Computed properties of ZrOHI (R-3m)

This crystal was modelled from ThOHCl (R-3m; itself a constructed crystal) by replacing Cl by I, then replacing Th by Zr.

Structure relaxed by r2SCAN+D3(BJ) in our DFT code. Relaxed separately: the hybrid HSE06+D3(BJ) (our DFT code) and rVV10 (our DFT code).

Computing times, on virtual CPUs of a shared AMD EPYC server
Method | k-points | One run
r2SCAN+D3(BJ) (our DFT code) | 7×7×7 | 41 s on 1 CPU
rVV10 (our DFT code) | 7×7×7 | 24 s on 1 CPU
TASK (VASP) | 7×7×7 | not given
r2SCAN+rVV10 (VASP) | 7×7×7 | not given
B1WC (VASP) | 4×4×4 | not given
HSE06+D3(BJ) (our DFT code) | 4×4×4 | 85 s on 1 CPU
One run is the wall time to compute the 8-atom cell from scratch, at fixed geometry with those k-points, plus any analysis of its bands, orbitals and charges, which differs between methods. Semilocal runs correct the energies, forces and stresses of HSE06+D3(BJ) (our DFT code) for a coarse k-mesh, and a single run's time leaves them out.

Spin-orbit coupling is left out of the properties listed below, though the crystal holds I. The formation energy's elemental references include the I2 molecule. HSE06+D3(BJ) (our DFT code): In tests on layered crystals, this functional made a layer's own lattice about 1% too small, and put the layers about 3% too close. The HSE06+D3(BJ) k-mesh is coarse, which can put its gap about 0.05 eV off.

Property | Method and value
Band gap (eV) | r2SCAN+D3(BJ) gives 2.40, HSE06+D3(BJ) gives 2.98, rVV10 gives 1.96
Formation energy (eV/atom) | r2SCAN+D3(BJ) gives −1.889, HSE06+D3(BJ) gives −1.890, rVV10 gives −1.804
Volume per atom (Å³) | r2SCAN+D3(BJ) gives 15.90, HSE06+D3(BJ) gives 15.00, rVV10 gives 16.38
Bulk modulus (GPa) | HSE06+D3(BJ) gives 64, rVV10 gives 53
Harmonic-mean electron mass (m_e) | r2SCAN+D3(BJ) gives 1.175, HSE06+D3(BJ) gives 1.031, rVV10 gives 1.183
Harmonic-mean hole mass (m_e) | r2SCAN+D3(BJ) gives 0.54, HSE06+D3(BJ) gives 0.48, rVV10 gives 0.55

In r2SCAN+D3(BJ) the gap is indirect; the valence edge is mainly I p; the conduction edge is mainly Zr d.

At 0 K, r2SCAN+D3(BJ) finds no imaginary vibration at the zone centre.

Trigonal, R-3m (No. 166, hexagonal axes), with a = 3.642 Å, c = 33.221 Å
H 6c (0, 0, 0.4492)
O 6c (0, 0, 0.1873)
I 6c (0, 0, 0.2787)
Zr 6c (0, 0, 0.1233)